Relaxed structures: P42/mnm RuO2(101) on R-3c GaF3(11-20)

3 cells of RuO2(101) on 2 of GaF3(11-20), with [11-1] along [2-201]; the film is strained by +2.4% and −1.6% in the plane and −0.2% along its normal. The learned potential PET-MAD placed the film on the substrate, for up to three pairs of terminations. DFT then relaxed up to 6 Å on each side of the interface, with the rest of the substrate held and the rest of the film rigid, and the same atoms of each slab alone.

The interface (96 F, 32 Ga, 60 O and 30 Ru atoms), relaxed in r2SCAN+rVV10:
218
Lattice="0.7247 7.0631 0 -10.4101 0 0 0 0 44.8" pbc="T T F"
F -6.4 6.327 6.545
F -1.195 6.327 6.545
F -8.399 4.216 6.671
F -3.194 4.216 6.671
F -7.596 1.771 7.375
F -2.391 1.771 7.375
Ga -7.5 3.572 7.998
Ga -2.295 3.572 7.998
Ga -7.048 7.037 7.977
Ga -1.843 7.037 7.977
F -9.434 0.397 8.717
F -4.229 0.397 8.717
F -5.825 3.151 8.721
F -0.62 3.151 8.721
F -7.249 5.301 8.795
F -2.044 5.301 8.795
F -6.746 0.489 9.447
F -1.541 0.489 9.447
F -8.496 3.024 9.48
F -3.291 3.024 9.48
F -9.854 5.294 9.706
F -4.649 5.294 9.706
Ga -4.872 3.539 10.335
Ga 0.333 3.539 10.335
Ga -9.656 7.052 10.337
Ga -4.451 7.052 10.337
F -5.041 1.766 10.95
F 0.164 1.766 10.95
F -6.456 3.992 11.228
F -1.251 3.992 11.228
F -8.059 6.608 11.215
F -2.854 6.608 11.215
F -9.052 3.99 11.872
F -3.847 3.99 11.872
F -5.479 6.592 11.869
F -0.274 6.592 11.869
F -7.626 1.767 12.124
F -2.421 1.767 12.124
Ga -7.808 0 12.769
Ga -2.603 0 12.769
Ga -7.445 3.532 12.769
Ga -2.24 3.532 12.769
F -7.264 5.297 13.426
F -2.059 5.297 13.426
F -9.414 0.481 13.648
F -4.209 0.481 13.648
F -5.839 3.051 13.648
F -0.634 3.051 13.648
F -6.811 0.481 14.305
F -1.606 0.481 14.305
F -8.441 3.051 14.305
F -3.236 3.051 14.305
F -4.662 5.297 14.526
F 0.544 5.297 14.526
Ga -5.205 0 15.183
Ga 0 0 15.183
Ga -4.843 3.532 15.183
Ga 0.362 3.532 15.183
F -5.024 1.766 15.841
F 0.181 1.766 15.841
F -6.449 4.012 16.062
F -1.244 4.012 16.062
F -8.079 6.582 16.062
F -2.874 6.582 16.062
F -9.052 4.012 16.719
F -3.846 4.012 16.719
F -5.477 6.582 16.719
F -0.272 6.582 16.719
F -7.626 1.766 16.941
F -2.421 1.766 16.941
Ga -7.808 0 17.598
Ga -2.603 0 17.598
Ga -7.445 3.532 17.598
Ga -2.24 3.532 17.598
F -7.264 5.297 18.255
F -2.059 5.297 18.255
F -9.414 0.481 18.477
F -4.209 0.481 18.477
F -5.839 3.051 18.477
F -0.634 3.051 18.477
F -6.811 0.481 19.134
F -1.606 0.481 19.134
F -8.441 3.051 19.134
F -3.236 3.051 19.134
F -4.662 5.297 19.355
F 0.544 5.297 19.355
Ga -5.205 0 20.013
Ga 0 0 20.013
Ga -4.843 3.532 20.013
Ga 0.362 3.532 20.013
F -5.025 1.766 20.658
F 0.175 1.765 20.657
F -6.436 4.014 20.895
F -1.226 3.992 20.918
F -8.084 6.576 20.878
F -2.89 6.6 20.916
F -9.032 3.994 21.544
F -3.827 3.995 21.536
F -5.497 6.606 21.54
F -0.291 6.595 21.535
F -7.617 1.772 21.749
F -2.416 1.759 21.811
Ga -7.83 0.013 22.401
Ga -7.424 3.528 22.42
Ga -2.234 3.523 22.443
Ga -1.886 7.061 22.447
F -7.27 5.307 23.049
F -2.058 5.291 23.068
F -9.433 0.475 23.285
F -4.202 0.558 23.322
F -0.637 2.973 23.314
F -5.826 3.079 23.322
F -6.843 0.588 23.925
F -8.411 2.966 23.949
F -1.587 0.386 23.985
F -3.259 3.119 23.977
F -9.791 5.198 23.993
F -4.721 5.39 23.978
Ga -5.29 0.034 24.777
Ga -9.99 3.491 24.79
Ga -4.84 3.744 24.811
Ga -9.655 6.862 24.785
F 0.112 1.658 25.499
F -4.998 1.864 25.526
F -7.944 6.565 25.529
F -6.528 4.095 25.595
F -1.18 4.089 25.609
F -2.974 6.529 25.614
O -5.389 6.516 26.438
O -9.238 3.981 26.482
O -3.941 4.105 26.488
O -0.044 6.509 26.502
O -2.492 1.696 26.776
O -7.552 1.824 26.803
Ru -7.796 0.105 27.291
Ru -7.496 3.561 27.335
Ru -0.841 1.216 27.361
Ru -4.081 2.38 27.403
Ru -0.406 4.779 27.369
Ru -3.788 5.897 27.384
O -9.512 0.882 28.149
O -7.535 5.442 28.059
O -2.041 5.563 28.136
O -4.52 0.643 28.183
O -0.808 3.075 28.166
O -5.742 3.202 28.165
O -7.172 0.63 29.084
O -1.609 0.886 29.113
O -3.453 3.018 29.106
O -8.326 3.249 29.066
O 0.25 5.393 29.08
O -4.624 5.564 29.103
Ru -5.43 0.329 29.894
Ru -8.787 1.518 29.868
Ru -1.695 2.722 29.89
Ru -5.084 3.864 29.896
Ru -8.403 5.075 29.859
Ru -1.361 6.233 29.889
O -3.682 0.058 30.68
O -5.558 2.158 30.668
O 0.042 2.415 30.674
O -1.84 4.535 30.67
O -6.668 4.769 30.665
O -8.533 6.885 30.66
O -8.14 2.12 31.64
O -9.223 4.737 31.646
O -6.247 0.022 31.669
O -2.523 2.38 31.663
O -4.432 4.465 31.663
O -0.717 6.832 31.662
Ru -3.036 0.679 32.435
Ru -6.385 1.856 32.435
Ru -9.735 3.033 32.435
Ru -2.673 4.21 32.435
Ru -6.023 5.388 32.435
Ru -9.372 6.564 32.435
O 0.109 1.339 33.188
O -4.605 1.644 33.186
O -6.59 3.693 33.188
O -0.893 3.998 33.186
O -2.878 6.047 33.188
O -7.592 6.352 33.186
O -2.42 1.283 34.206
O -7.189 1.555 34.205
O -9.118 3.637 34.206
O -3.478 3.909 34.205
O -5.407 5.992 34.206
O 0.234 6.263 34.205
Ru -0.675 1.01 34.985
Ru -3.979 2.217 34.985
Ru -7.373 3.364 34.985
Ru -0.267 4.571 34.985
Ru -3.662 5.718 34.985
Ru -6.966 6.925 34.985
O -4.497 0.495 35.735
O -9.308 0.749 35.735
O -0.786 2.849 35.735
O -5.596 3.103 35.735
O -7.484 5.204 35.735
O -1.884 5.458 35.735
O -7.029 0.465 36.746
O -1.501 0.669 36.748
O -3.317 2.82 36.746
O -8.2 3.023 36.748
O 0.394 5.174 36.746
O -4.488 5.378 36.748
Ru -5.224 0.255 37.493
Ru -8.78 1.302 37.493
Ru -1.513 2.609 37.493
Ru -5.068 3.657 37.493
Ru -8.211 4.964 37.493
Ru -1.357 6.011 37.493
O -5.329 1.968 38.226
O 0.125 2.129 38.229
O -1.617 4.322 38.226
O -6.573 4.483 38.229
O -8.316 6.676 38.226
O -2.862 6.838 38.229

The strained slab of P42/mnm RuO2(101) alone (60 O and 30 Ru atoms), relaxed in r2SCAN+rVV10:
90
Lattice="0.7247 7.0631 0 -10.4101 0 0 0 0 25.6" pbc="T T F"
O -2.475 1.575 7.007
O -7.436 1.741 7.019
O -9.173 3.929 7.008
O -3.725 4.095 7.019
O -5.462 6.284 7.008
O -0.013 6.449 7.019
Ru -7.679 0.055 7.743
Ru -3.967 2.409 7.743
Ru -0.256 4.764 7.743
Ru -0.838 1.097 7.753
Ru -7.537 3.452 7.753
Ru -3.825 5.806 7.753
O -4.554 0.686 8.483
O -9.441 0.882 8.498
O -0.841 3.04 8.483
O -5.729 3.236 8.498
O -7.54 5.395 8.483
O -2.018 5.59 8.498
O -7.173 0.639 9.496
O -1.595 0.876 9.503
O -3.461 2.994 9.496
O -8.293 3.23 9.503
O 0.251 5.348 9.496
O -4.582 5.585 9.503
Ru -5.404 0.354 10.245
Ru -1.693 2.708 10.245
Ru -8.391 5.063 10.245
Ru -8.786 1.509 10.252
Ru -5.075 3.863 10.252
Ru -1.363 6.217 10.252
O -3.665 0.071 11.038
O -5.557 2.171 11.032
O 0.047 2.425 11.037
O -1.845 4.525 11.032
O -6.652 4.78 11.037
O -8.543 6.879 11.032
O -6.22 0.021 12.038
O -8.135 2.104 12.034
O -2.508 2.375 12.038
O -4.423 4.459 12.034
O -9.207 4.729 12.037
O -0.712 6.813 12.034
Ru -3.026 0.675 12.805
Ru -6.375 1.852 12.805
Ru -9.724 3.03 12.805
Ru -2.663 4.206 12.805
Ru -6.013 5.384 12.805
Ru -9.362 6.561 12.805
O 0.119 1.335 13.558
O -4.595 1.64 13.556
O -6.579 3.689 13.558
O -0.883 3.994 13.556
O -2.868 6.044 13.558
O -7.582 6.349 13.556
O -2.41 1.279 14.576
O -7.179 1.551 14.575
O -9.108 3.634 14.576
O -3.468 3.905 14.575
O -5.397 5.988 14.576
O 0.244 6.26 14.575
Ru -0.665 1.006 15.355
Ru -3.969 2.213 15.355
Ru -7.363 3.361 15.355
Ru -0.257 4.567 15.355
Ru -3.652 5.715 15.355
Ru -6.956 6.922 15.355
O -4.487 0.491 16.106
O -9.297 0.745 16.105
O -0.775 2.846 16.106
O -5.586 3.1 16.105
O -7.474 5.2 16.106
O -1.874 5.454 16.105
O -7.019 0.462 17.116
O -1.491 0.665 17.118
O -3.307 2.816 17.116
O -8.189 3.02 17.118
O 0.405 5.171 17.116
O -4.478 5.374 17.118
Ru -5.214 0.251 17.863
Ru -8.77 1.299 17.864
Ru -1.502 2.606 17.863
Ru -5.058 3.653 17.864
Ru -8.201 4.96 17.863
Ru -1.347 6.008 17.864
O -5.319 1.964 18.596
O 0.135 2.125 18.6
O -1.607 4.318 18.596
O -6.563 4.48 18.6
O -8.306 6.673 18.596
O -2.851 6.834 18.6
